Relaxed structures from a DFT study of these cases:
- a Si vacancy with added H near the interface of HfO2/SiO2 on Si0.75Ge0.25(001) strained to Si
- a Si vacancy near the interface of HfO2/SiO2 on Si0.75Ge0.25(001) strained to Si

They can include metastable forms and reference structures, such as a clean host or a free molecule. Learned potentials proposed many of the starting structures, and made any amorphous part.

A periodic cell (Ge22H4Hf33O130Si99, charge -1, net moment 1 μB), relaxed in r2SCAN:
288
Lattice="10.8885 0 0 0 10.8885 0 1.0626 -0.3853 38.1647" pbc="T T T"
O 2.847 2.772 0.057
O 8.317 8.138 0.107
Si 4.052 3.869 0.222
Si 9.479 9.277 0.201
Si 1.601 1.755 0.33
Si 2.003 7.068 0.298
Si 4.073 9.397 0.282
Si 7.21 6.988 0.404
Si 7.505 1.81 0.491
Si 9.146 3.579 0.487
Ge 2.834 0.065 1.546
Si 0.247 8.147 1.499
Si 8.516 0.058 1.633
Si 5.678 2.784 1.606
Si 3.075 5.513 1.636
Ge 5.593 8.19 1.63
Ge 8.307 5.398 1.736
Ge 0.074 2.764 1.764
Si 4.299 1.39 2.943
Ge 1.565 4.22 2.998
Si 9.812 6.801 2.963
Si 1.522 9.53 2.971
Ge 7.024 9.624 2.971
Si 6.915 4.098 3.136
Si 4.34 6.812 3.108
Si 9.768 1.301 3.171
Si 5.621 0.056 4.376
Ge 2.934 2.746 4.367
Si 8.348 2.72 4.427
Si 0.209 5.519 4.433
Si 2.915 8.204 4.366
Ge 8.407 8.173 4.351
Si 0.256 -0.038 4.468
Si 5.652 5.481 4.518
Si 1.579 1.375 5.804
Si 6.987 1.374 5.766
Si 4.26 4.117 5.796
Si 9.739 4.107 5.772
Si 7.045 6.845 5.821
Si 1.57 6.864 5.76
Si 9.747 9.528 5.784
Si 4.285 9.559 5.757
Si 2.956 0.039 7.153
Ge 8.37 0.008 7.162
Si 0.199 2.741 7.165
Ge 5.62 2.727 7.152
Ge 2.902 5.494 7.177
Si 8.426 5.493 7.159
Si 5.659 8.216 7.16
Ge 11.075 8.157 7.186
Ge 7.023 4.147 8.52
Si 4.314 6.853 8.541
Si 4.28 1.36 8.561
Si 9.74 1.382 8.561
Si 1.532 4.109 8.556
Si 9.729 6.809 8.614
Si 7.012 9.539 8.578
Ge 1.568 9.579 8.562
Si 5.687 0.055 9.932
Si 2.968 2.799 9.884
Si 5.633 5.481 9.916
Si 11.063 0.029 9.959
Ge 8.309 2.7 9.977
Si 11.084 5.44 9.976
Ge 2.972 8.194 9.988
Si 8.357 8.182 9.973
Si 1.627 1.4 11.18
Si 4.489 3.969 11.278
Si 9.673 4.104 11.31
Si 1.601 6.77 11.336
Si 6.99 6.793 11.308
Si 4.386 9.598 11.313
Si 6.767 1.536 11.419
Si 9.658 9.596 11.366
Ge 11.073 2.66 12.545
Ge 3.126 0.231 12.614
Si 3.096 5.416 12.678
Ge 5.691 8.186 12.745
Si 11.104 8.191 12.704
Si 8.221 0.095 12.813
Ge 8.225 5.353 12.762
Si 1.707 9.627 13.843
Ge 1.613 4.042 13.887
Si 9.724 6.803 14.045
Si 9.767 1.336 14.068
Si 4.604 1.491 14.163
Si 6.81 3.89 14.212
Si 4.263 6.87 14.173
Ge 7.016 9.532 14.358
Si 2.744 2.47 15.221
Si 10.938 5.196 15.211
Si 0.586 0.184 15.271
Si 8.695 2.985 15.33
Si 3.267 8.744 15.341
Si 5.867 5.706 15.449
Si 5.034 10.42 15.449
Si 8.257 7.814 15.602
O 1.633 1.363 15.72
O 9.835 4.099 15.808
O 7.073 6.73 15.883
H 0.797 5.827 16.323
O 3.078 3.309 16.586
O 8.223 2.186 16.693
O 11.209 10.257 16.688
O 2.464 8.615 16.815
O 5.127 5.42 16.891
H 5.331 10.681 16.892
O 8.896 8.063 17.115
Si 1.279 9.357 17.653
Si 2.607 3.376 18.119
O 6.483 3.539 18.08
Si 7.877 2.716 18.169
O 10.049 5.912 18.177
O 1.08 3.965 18.254
Si 5.319 4.646 18.276
Si 9.788 7.502 18.347
O 11.21 8.269 18.384
O 9.231 3.476 18.697
O 2.695 1.898 18.753
O 3.836 4.21 18.813
Si 10.517 4.489 18.809
O 1.972 10.251 18.825
O 7.476 1.498 19.138
O 5.951 5.569 19.461
Si 2.071 0.74 19.663
O 9.008 7.734 19.794
O 0.567 1.257 20.041
O 6.673 10.066 20.148
Si 7.54 0.541 20.414
O 10.745 4.738 20.39
O 9.13 0.234 20.629
O 2.923 0.555 21.029
Si 6.385 5.171 20.965
Si 10.402 1.016 21.212
O 7.83 4.523 21.261
Si 9.198 7.976 21.383
Hf 6.003 8.781 21.455
O 5.287 4.136 21.603
O 6.375 6.641 21.681
O 7.074 1.207 21.807
O 3.254 5.743 21.826
O 10.358 8.942 21.77
Hf 9.725 4.452 21.976
O 10.042 2.401 22.062
O 4.154 8.217 22.061
O 9.328 6.567 22.245
O 7.852 8.549 22.213
O 2.845 3.129 22.325
Si 3.888 4.347 22.348
O 1.552 7.684 22.313
O 11.069 0.271 22.494
Si 3.015 7.169 22.533
O 5.406 10.253 22.731
Hf 3.14 1.017 22.929
O 11.292 4.8 23.31
Hf 0.697 9.222 23.286
Hf 7.581 6.613 23.486
O 2.592 9.941 23.452
Hf 6.579 0.833 23.685
O 4.897 1.934 23.735
O 1.596 1.8 23.901
O 3.841 4.578 24.009
O 6.469 4.986 23.984
Hf 10.439 1.528 24.108
O 8.86 4.85 24.118
O 8.412 1.965 24.167
O 3.344 7.185 24.21
O 5.881 7.591 24.212
Hf 1.846 3.813 24.331
Hf 4.446 9.172 24.278
O 11.463 7.815 24.823
Hf 10.429 6.02 24.888
O 8.727 7.437 24.945
O 10.634 10.589 24.89
O 6.222 10.13 25.049
Hf 5.039 5.903 25.144
O 3.719 0.319 25.224
Hf 7.507 3.589 25.17
O 10.999 3.055 25.417
O 1.377 5.465 25.628
O 6.579 1.655 25.699
Hf 4.539 2.18 25.868
O 2.717 2.997 26.061
O 5.589 3.992 26.096
Hf 2.157 7.301 26.167
O 3.716 8.755 26.186
O 6.698 6.256 26.487
O 3.759 6.005 26.668
O 8.603 9.755 26.68
O 9.788 5.981 26.765
Hf 6.82 -0.257 26.909
Hf 8.297 7.569 26.937
Hf 10.523 10.405 26.944
O 1.456 0.759 27.008
O 1.282 9.105 27.027
O 7.997 3.741 27.065
Hf 3.023 10.458 27.058
O 9.925 1.436 27.193
Hf 0.94 2.699 27.312
O 4.691 0.881 27.511
O 6.49 8.806 27.713
Hf 6.509 4.899 28.05
O 1.945 6.889 28.229
O 9.973 7.931 28.175
O 7.266 1.119 28.346
O 10.39 3.898 28.357
Hf 8.877 2.48 28.534
O 2.238 3.777 28.477
O 4.902 3.661 28.622
Hf 3.38 5.456 28.652
O 8.023 6.156 28.707
Hf 9.956 5.84 28.905
O 5.224 6.377 29.006
O 2.772 9.705 29.025
O 10.619 10.319 29.03
Hf 0.833 8.496 29.134
Hf 5.596 1.866 29.358
O 0.923 1.852 29.503
Hf 5.762 8.316 29.543
O 7.298 3.453 29.559
O 5.409 10.474 29.819
O 3.726 1.494 30.05
O 11.067 6.921 30.268
O 9.277 1.866 30.428
Hf 2.355 2.956 30.355
O 2.9 5.099 30.537
O 7.38 8.193 30.519
Hf 10.898 0.474 30.74
Hf 3.605 10.35 30.677
O 9.536 4.652 30.887
O 4.401 8.457 31.043
O 0.916 9.346 31.042
O 5.847 2.491 31.391
Hf 7.926 3.229 31.55
O 1.944 0.84 31.754
O 1.05 3.671 31.807
Si 10.571 4.488 32.108
Si 7.708 8.388 32.089
O 3.497 3.365 32.224
O 7.068 4.916 32.219
Hf 11.161 7.854 32.299
O 9.877 0.079 32.43
O 2.388 7.197 32.412
O 9.168 7.825 32.351
O 7.46 9.935 32.463
Hf 2.508 5.168 32.616
Si 4.829 2.586 32.668
O 7.8 1.688 32.776
O 11.23 5.797 32.775
O 6.495 7.575 32.903
O 3.207 9.822 32.853
O 4.259 1.1 33.031
Si 8.404 0.23 33.076
Si 2.744 0.461 33.144
O 4.719 5.928 33.089
Hf 4.049 7.936 33.115
O 9.745 3.572 33.203
Si 6.369 5.922 33.238
O 5.438 3.307 33.997
O 11.189 8.713 34.082
O 1.919 0.767 34.459
O 2.436 5.179 34.575
O 7.18 5.824 34.649
O 8.255 0.05 34.697
Si 9.97 3.421 34.87
O 3.409 7.591 34.966
O 11.499 2.872 35.194
O 8.774 2.493 35.398
O 9.631 4.903 35.402
O 9.251 7.458 35.38
O 3.48 2.533 35.462
Si 5.107 2.787 35.528
Si 10.749 8.128 35.517
Si 1.949 1.951 35.582
Si 8.483 6.049 35.611
Si 2.432 6.43 35.6
Si 7.795 1.225 35.71
O 6.183 1.55 35.653
O 11.81 6.959 35.862
O 5.445 3.785 36.771
O 10.814 9.203 36.76
O 1.856 1.264 37.041
O 2.84 5.862 37.066
O 7.87 5.974 37.109
O 8.121 0.766 37.21
H 5.785 9.584 37.236
H 10.696 3.625 37.327
O 4.022 7.914 37.96

A periodic cell (Ge22H4Hf33O130Si99), relaxed in r2SCAN:
288
Lattice="10.8885 0 0 0 10.8885 0 1.0626 -0.3853 38.1647" pbc="T T T"
O 2.828 2.771 0.107
O 8.293 8.146 0.149
Si 4.038 3.865 0.247
Si 9.465 9.274 0.221
Si 1.578 1.755 0.347
Si 1.982 7.062 0.312
Si 4.049 9.399 0.315
Si 7.189 6.987 0.417
Si 7.483 1.804 0.514
Si 9.12 3.576 0.516
Si 0.225 8.139 1.531
Ge 2.804 0.064 1.577
Si 5.657 2.775 1.647
Si 8.497 0.053 1.664
Si 3.05 5.51 1.665
Ge 5.569 8.182 1.655
Ge 10.936 2.756 1.788
Ge 8.279 5.398 1.761
Si 4.26 1.384 2.98
Ge 1.533 4.215 3.027
Si 9.781 6.796 2.998
Si 1.496 9.528 3.006
Ge 6.995 9.618 3.001
Si 4.314 6.811 3.14
Si 9.746 1.3 3.207
Si 6.901 4.1 3.172
Si 5.59 0.053 4.407
Ge 2.887 2.736 4.408
Si 2.894 8.209 4.407
Ge 8.369 8.162 4.39
Si 0.232 -0.039 4.511
Si 8.336 2.724 4.472
Si 0.174 5.508 4.47
Si 5.622 5.474 4.551
Si 6.949 1.385 5.788
Si 4.233 4.097 5.82
Si 9.725 4.102 5.845
Si 1.543 6.855 5.783
Si 9.706 9.531 5.811
Si 4.258 9.569 5.81
Si 1.535 1.374 5.877
Si 7.009 6.829 5.873
Ge 8.325 0.028 7.177
Si 2.943 0.065 7.224
Ge 5.587 2.723 7.198
Ge 2.874 5.466 7.191
Si 8.374 5.462 7.228
Si 5.629 8.214 7.208
Ge 11.04 8.15 7.192
Si 11.054 2.735 7.281
Si 1.575 4.098 8.646
Ge 6.965 4.109 8.624
Si 4.266 6.827 8.554
Si 9.704 6.8 8.623
Ge 1.518 9.586 8.563
Si 6.986 9.567 8.602
Si 4.282 1.383 8.665
Si 9.612 1.397 8.65
Si 11.009 0.043 9.941
Si 8.366 8.229 9.947
Si 5.644 0.009 10.02
Si 11.043 5.412 9.978
Si 5.62 5.53 9.978
Ge 2.882 8.141 9.953
Si 3.054 2.841 10.062
Ge 8.13 2.634 10.18
Si 1.561 1.414 11.15
Si 9.625 4.091 11.309
Si 1.505 6.78 11.334
Si 6.988 6.897 11.277
Si 4.303 9.495 11.278
Si 9.671 9.587 11.368
Si 4.476 4.237 11.561
Si 6.649 1.264 11.785
Ge 2.94 0.077 12.498
Ge 11.028 2.654 12.547
Ge 8.277 5.497 12.673
Si 11.06 8.185 12.68
Si 2.948 5.575 12.769
Ge 5.655 8.193 12.767
Si 8.3 -0.06 12.902
Si 4.589 1.299 13.735
Si 6.697 4.08 13.81
Ge 1.552 4.045 13.889
Si 1.624 9.565 13.859
Si 9.715 6.848 14.037
Si 9.764 1.326 14.096
Si 4.21 6.941 14.235
Ge 7.02 9.463 14.424
Si 2.848 2.482 15.069
Si 8.495 2.978 15.147
Si 10.816 5.158 15.17
Si 0.621 0.203 15.274
Si 5.026 10.463 15.323
Si 5.824 5.685 15.379
Si 3.254 8.807 15.359
O 1.842 1.269 15.527
O 9.569 4.149 15.617
Si 8.231 7.747 15.633
O 7.094 6.604 15.855
H 0.623 5.73 16.336
O 7.918 2.31 16.524
O 3.173 3.207 16.494
H 5.207 0.138 16.694
O 11.269 10.359 16.731
O 5.174 5.258 16.814
O 2.487 8.677 16.835
O 8.871 8 17.127
Si 1.287 9.385 17.687
Si 2.612 3.317 18.016
Si 7.833 2.683 18.099
O 1.075 3.905 18.103
O 10.068 5.873 18.181
O 6.44 3.483 18.266
Si 5.295 4.617 18.28
O 11.204 8.256 18.319
Si 9.797 7.461 18.352
O 9.248 3.404 18.498
O 2.682 1.847 18.665
O 3.784 4.2 18.737
Si 10.524 4.41 18.737
O 1.957 10.222 18.897
O 7.572 1.38 19.001
O 5.88 5.612 19.429
Si 2.079 0.752 19.672
O 9.034 7.719 19.788
O 0.582 1.29 20.041
O 6.703 10.036 20.11
O 10.745 4.58 20.321
Si 7.568 0.517 20.36
O 9.156 0.225 20.62
Si 6.392 5.182 20.916
O 2.959 0.598 21.012
Si 10.415 1.021 21.211
O 7.849 4.53 21.16
Si 9.218 7.974 21.381
Hf 6.024 8.776 21.442
O 5.303 4.146 21.57
O 6.405 6.641 21.65
O 7.071 1.217 21.728
O 3.273 5.748 21.809
O 10.381 8.94 21.755
Hf 9.731 4.443 21.946
O 4.173 8.218 22.034
O 10.037 2.395 22.062
O 9.346 6.553 22.217
O 7.875 8.547 22.203
O 2.863 3.139 22.312
Si 3.91 4.354 22.334
O 1.572 7.687 22.295
O 11.093 0.273 22.483
Si 3.035 7.173 22.517
O 5.434 10.253 22.703
Hf 3.152 1.032 22.928
O 11.301 4.798 23.274
Hf 0.719 9.224 23.276
O 2.614 9.947 23.426
Hf 7.594 6.612 23.473
Hf 6.596 0.849 23.636
O 4.913 1.94 23.707
O 1.605 1.813 23.886
O 3.861 4.586 23.994
O 6.481 4.989 23.969
Hf 10.451 1.533 24.106
O 8.419 1.962 24.138
O 8.871 4.842 24.085
O 3.364 7.194 24.192
O 5.899 7.597 24.189
Hf 1.86 3.826 24.313
Hf 4.465 9.183 24.261
O 11.475 7.817 24.805
Hf 10.44 6.017 24.869
O 8.742 7.431 24.926
O 10.656 10.594 24.88
O 6.236 10.15 25.019
Hf 5.053 5.911 25.135
O 3.725 0.332 25.204
Hf 7.515 3.589 25.161
O 11.008 3.068 25.404
O 1.392 5.472 25.601
O 6.588 1.666 25.669
Hf 4.552 2.187 25.855
O 2.728 3.006 26.043
O 5.6 4.001 26.085
Hf 2.169 7.308 26.156
O 3.728 8.766 26.165
O 6.71 6.266 26.475
O 3.769 6.014 26.657
O 9.803 5.985 26.749
O 8.62 9.755 26.658
Hf 6.841 -0.249 26.883
Hf 8.315 7.572 26.923
Hf 10.538 10.41 26.936
O 1.47 0.768 27.001
O 1.296 9.112 27.015
Hf 3.036 10.465 27.048
O 8.006 3.746 27.054
O 9.935 1.442 27.178
Hf 0.952 2.708 27.301
O 4.7 0.892 27.496
O 6.502 8.825 27.703
Hf 6.521 4.907 28.043
O 1.95 6.891 28.216
O 9.989 7.934 28.163
O 7.271 1.127 28.326
O 10.399 3.904 28.349
Hf 8.886 2.483 28.526
O 2.25 3.781 28.469
O 4.914 3.672 28.617
Hf 3.392 5.462 28.645
O 8.039 6.162 28.695
Hf 9.971 5.847 28.896
O 5.235 6.39 28.995
O 2.787 9.709 29.014
O 10.631 10.324 29.022
Hf 0.846 8.502 29.127
Hf 5.604 1.87 29.353
O 0.929 1.86 29.503
Hf 5.771 8.333 29.535
O 7.308 3.457 29.553
O 5.414 10.489 29.817
O 3.732 1.504 30.046
O 11.075 6.932 30.265
O 9.28 1.865 30.422
Hf 2.361 2.965 30.352
O 2.903 5.111 30.531
O 7.385 8.207 30.517
Hf 10.904 0.481 30.735
Hf 3.608 10.359 30.672
O 9.546 4.653 30.892
O 4.413 8.47 31.044
O 0.931 9.354 31.037
O 5.858 2.495 31.395
Hf 7.935 3.234 31.545
O 1.951 0.851 31.756
O 1.062 3.681 31.812
Si 10.582 4.496 32.114
Si 7.715 8.4 32.088
O 3.512 3.38 32.22
O 7.078 4.917 32.229
Hf 11.168 7.866 32.297
O 9.889 0.085 32.432
O 2.397 7.209 32.416
O 9.177 7.837 32.35
O 7.469 9.946 32.471
Hf 2.52 5.179 32.613
Si 4.838 2.597 32.671
O 7.818 1.701 32.785
O 11.239 5.81 32.775
O 6.507 7.582 32.904
O 3.214 9.834 32.858
O 4.262 1.116 33.044
Si 8.417 0.24 33.08
Si 2.75 0.472 33.147
O 4.727 5.939 33.091
Hf 4.057 7.948 33.115
O 9.762 3.583 33.218
Si 6.377 5.931 33.24
O 5.436 3.315 34.011
O 11.19 8.714 34.094
O 1.924 0.779 34.465
O 2.442 5.185 34.578
O 8.268 0.06 34.706
O 7.182 5.832 34.658
Si 9.976 3.43 34.879
O 3.42 7.596 34.975
O 11.503 2.881 35.223
O 8.785 2.5 35.419
O 9.632 4.908 35.425
O 9.254 7.462 35.406
O 3.484 2.534 35.494
Si 5.11 2.79 35.539
Si 10.754 8.129 35.527
Si 1.951 1.955 35.592
Si 8.482 6.053 35.621
Si 2.44 6.436 35.601
Si 7.804 1.233 35.718
O 6.191 1.558 35.665
O 11.82 6.967 35.88
O 5.439 3.773 36.804
O 10.809 9.194 36.787
O 1.849 1.265 37.056
O 2.841 5.865 37.076
O 7.864 5.978 37.123
O 8.115 0.773 37.227
H 5.764 9.592 37.276
H 10.676 3.623 37.36
O 3.994 7.92 38

A periodic cell (Ge22H4Hf33O130Si99), relaxed in r2SCAN:
288
Lattice="10.8885 0 0 0 10.8885 0 1.0626 -0.3853 38.1647" pbc="T T T"
O 2.849 2.765 0.073
O 8.32 8.128 0.124
Si 4.054 3.863 0.217
Si 9.482 9.268 0.196
Si 1.602 1.747 0.324
Si 2.006 7.058 0.289
Si 4.08 9.388 0.273
Si 7.211 6.976 0.4
Si 7.51 1.8 0.481
Si 9.151 3.569 0.481
Ge 2.839 0.056 1.537
Si 0.251 8.137 1.492
Si 8.522 0.049 1.627
Si 5.684 2.774 1.597
Si 3.078 5.506 1.631
Ge 5.596 8.18 1.625
Ge 8.308 5.384 1.732
Ge 0.075 2.753 1.761
Si 4.308 1.379 2.93
Ge 1.567 4.211 2.989
Si 9.816 6.787 2.95
Si 1.528 9.52 2.96
Ge 7.029 9.614 2.961
Si 6.918 4.084 3.13
Si 4.342 6.803 3.102
Si 9.773 1.289 3.166
Ge 8.412 8.158 4.337
Si 5.628 0.045 4.366
Ge 2.942 2.738 4.351
Si 8.351 2.706 4.42
Si 0.209 5.507 4.424
Si 2.918 8.197 4.359
Si 5.654 5.468 4.508
Si 0.267 10.839 4.459
Si 1.571 6.854 5.746
Si 4.293 9.551 5.747
Si 1.596 1.364 5.786
Si 6.995 1.357 5.759
Si 4.261 4.107 5.787
Si 9.74 4.093 5.761
Si 7.051 6.828 5.806
Si 9.757 9.509 5.765
Si 2.971 0.036 7.146
Ge 8.384 -0.016 7.148
Si 0.215 2.73 7.138
Ge 5.622 2.714 7.139
Si 5.666 8.199 7.14
Ge 2.9 5.488 7.168
Si 8.423 5.474 7.151
Ge 11.079 8.143 7.177
Si 9.777 1.354 8.525
Si 1.527 4.103 8.541
Ge 7.016 4.125 8.515
Si 4.314 6.849 8.525
Ge 1.582 9.568 8.541
Si 4.293 1.359 8.562
Si 9.729 6.789 8.598
Si 7.028 9.507 8.556
Si 5.713 0.029 9.905
Ge 8.356 2.675 9.926
Si 2.961 2.801 9.875
Si 5.618 5.468 9.905
Si 11.09 0.011 9.95
Si 11.077 5.43 9.969
Si 8.361 8.148 9.967
Ge 2.981 8.199 9.98
Si 1.643 1.4 11.18
Si 4.401 4.038 11.281
Si 9.666 4.075 11.298
Si 1.589 6.782 11.31
Si 6.975 6.76 11.301
Si 4.413 9.599 11.306
Si 9.689 9.556 11.338
Si 6.909 1.431 11.354
Ge 11.069 2.641 12.538
Ge 3.202 0.284 12.603
Ge 8.145 5.251 12.743
Si 3.037 5.463 12.694
Ge 5.693 8.166 12.736
Si 11.112 8.175 12.693
Si 8.279 0.015 12.805
Si 1.742 9.656 13.826
Ge 1.562 4.057 13.885
Si 9.677 6.756 14.008
Si 9.781 1.302 14.059
Si 4.242 6.907 14.179
Si 4.669 1.631 14.27
Si 6.625 3.691 14.302
Ge 7.026 9.483 14.347
Si 2.734 2.557 15.244
Si 10.84 5.151 15.2
Si 0.62 0.197 15.261
Si 8.625 2.864 15.347
Si 3.288 8.815 15.355
Si 5.765 5.653 15.465
Si 5.119 10.478 15.465
Si 8.221 7.726 15.585
O 1.716 1.347 15.669
O 9.684 4.076 15.734
O 7.092 6.559 15.784
H 0.675 5.756 16.337
O 3.031 3.375 16.613
O 8.221 2.09 16.736
O 11.227 10.289 16.674
O 2.483 8.668 16.813
O 5.063 5.457 16.93
H 5.445 10.706 16.905
O 8.837 7.989 17.095
Si 1.268 9.371 17.658
O 6.482 3.562 17.97
Si 7.85 2.708 18.185
Si 2.584 3.375 18.161
O 10.031 5.893 18.184
O 1.059 3.962 18.284
Si 5.309 4.637 18.293
Si 9.759 7.48 18.34
O 11.178 8.258 18.311
O 2.669 1.872 18.727
O 9.212 3.466 18.683
O 3.84 4.174 18.846
Si 10.493 4.481 18.845
O 1.933 10.241 18.854
O 7.382 1.556 19.194
O 5.968 5.534 19.468
Si 2.054 0.739 19.687
O 8.995 7.741 19.779
O 0.561 1.275 20.061
O 6.649 10.077 20.155
Si 7.514 0.55 20.436
O 10.719 4.733 20.413
O 9.116 0.263 20.578
O 2.921 0.561 21.036
Si 6.381 5.168 20.989
Si 10.376 1.025 21.218
O 7.821 4.51 21.272
Si 9.187 7.98 21.377
Hf 5.987 8.796 21.48
O 5.276 4.138 21.615
O 6.372 6.65 21.676
O 10.361 8.939 21.737
O 7.084 1.19 21.845
O 3.245 5.743 21.828
Hf 9.706 4.45 22.014
O 4.136 8.218 22.043
O 10.019 2.404 22.071
O 9.308 6.572 22.235
O 7.849 8.563 22.21
O 2.841 3.126 22.334
O 1.539 7.68 22.314
Si 3.877 4.35 22.361
O 11.019 0.263 22.5
Si 3.004 7.171 22.533
O 5.375 10.269 22.748
Hf 3.141 1.018 22.95
O 11.286 4.805 23.32
Hf 0.68 9.218 23.284
Hf 7.575 6.63 23.496
O 2.57 9.941 23.451
Hf 6.568 0.832 23.72
O 4.892 1.945 23.755
O 1.58 1.793 23.895
O 3.827 4.587 24.017
O 6.463 5 23.982
Hf 10.424 1.521 24.124
O 8.852 4.857 24.119
O 8.4 1.971 24.184
O 3.337 7.194 24.209
O 5.87 7.606 24.202
Hf 1.835 3.809 24.341
Hf 4.424 9.18 24.293
O 11.455 7.813 24.823
Hf 10.423 6.02 24.903
O 10.623 10.581 24.897
O 8.722 7.443 24.952
Hf 5.031 5.911 25.145
O 6.208 10.127 25.065
O 3.706 0.318 25.221
Hf 7.493 3.596 25.177
O 10.99 3.055 25.422
O 1.37 5.463 25.638
O 6.57 1.655 25.721
Hf 4.531 2.184 25.888
O 2.706 2.992 26.065
O 5.577 3.997 26.09
Hf 2.147 7.3 26.174
O 3.706 8.755 26.196
O 6.691 6.255 26.485
O 3.752 6.008 26.67
O 8.59 9.755 26.69
O 9.778 5.979 26.775
Hf 6.803 -0.265 26.93
Hf 8.287 7.571 26.948
O 1.443 0.757 27.009
O 1.269 9.101 27.031
Hf 10.51 10.402 26.952
O 7.987 3.741 27.068
Hf 3.008 10.456 27.067
O 9.913 1.435 27.195
Hf 0.928 2.696 27.321
O 4.681 0.869 27.517
O 6.485 8.791 27.72
Hf 6.499 4.898 28.053
O 1.936 6.887 28.234
O 9.961 7.928 28.184
O 7.258 1.114 28.359
O 10.38 3.896 28.363
Hf 8.867 2.478 28.538
O 2.231 3.772 28.48
O 4.895 3.646 28.609
Hf 3.367 5.453 28.652
O 8.01 6.155 28.711
Hf 9.943 5.836 28.914
O 5.213 6.366 29.01
O 2.758 9.703 29.028
O 10.609 10.316 29.035
Hf 0.823 8.494 29.139
Hf 5.588 1.863 29.364
O 0.915 1.848 29.506
O 7.288 3.452 29.563
Hf 5.756 8.304 29.551
O 5.401 10.46 29.817
O 3.72 1.487 30.056
O 11.058 6.918 30.274
O 9.269 1.865 30.433
Hf 2.348 2.949 30.359
O 2.898 5.091 30.54
O 7.373 8.182 30.527
Hf 10.89 0.471 30.744
Hf 3.599 10.342 30.678
O 9.526 4.65 30.893
O 4.391 8.447 31.047
O 0.907 9.342 31.047
O 5.84 2.487 31.395
Hf 7.918 3.225 31.553
O 1.937 0.837 31.759
O 1.043 3.669 31.808
Si 10.564 4.485 32.111
Si 7.699 8.384 32.096
O 3.489 3.358 32.23
O 7.062 4.912 32.225
Hf 11.153 7.848 32.299
O 9.869 0.074 32.434
O 2.38 7.192 32.417
O 9.16 7.823 32.364
O 7.449 9.933 32.465
Hf 2.501 5.164 32.615
Si 4.821 2.581 32.67
O 7.792 1.686 32.785
O 11.222 5.793 32.781
O 6.486 7.572 32.911
O 3.202 9.817 32.856
O 4.253 1.096 33.04
Si 8.395 0.226 33.076
Si 2.739 0.456 33.146
O 4.711 5.923 33.095
Hf 4.042 7.931 33.117
O 9.741 3.565 33.207
Si 6.361 5.918 33.242
O 5.433 3.302 33.999
O 11.19 8.704 34.088
O 1.915 0.761 34.463
O 2.426 5.169 34.578
O 8.249 0.042 34.699
O 7.174 5.818 34.654
Si 9.966 3.414 34.869
O 3.402 7.584 34.972
O 11.494 2.866 35.204
O 8.774 2.486 35.409
O 9.627 4.894 35.41
O 9.249 7.45 35.392
O 3.477 2.528 35.475
Si 5.104 2.781 35.526
Si 10.748 8.118 35.517
Si 1.945 1.946 35.581
Si 8.479 6.041 35.609
Si 2.426 6.421 35.597
Si 7.792 1.218 35.707
O 6.18 1.546 35.663
O 11.808 6.952 35.879
O 5.442 3.78 36.773
O 10.81 9.196 36.763
O 1.853 1.258 37.044
O 2.841 5.85 37.065
O 7.868 5.965 37.112
O 8.119 0.752 37.21
H 5.795 9.573 37.23
H 10.712 3.628 37.331
O 4.026 7.905 37.962
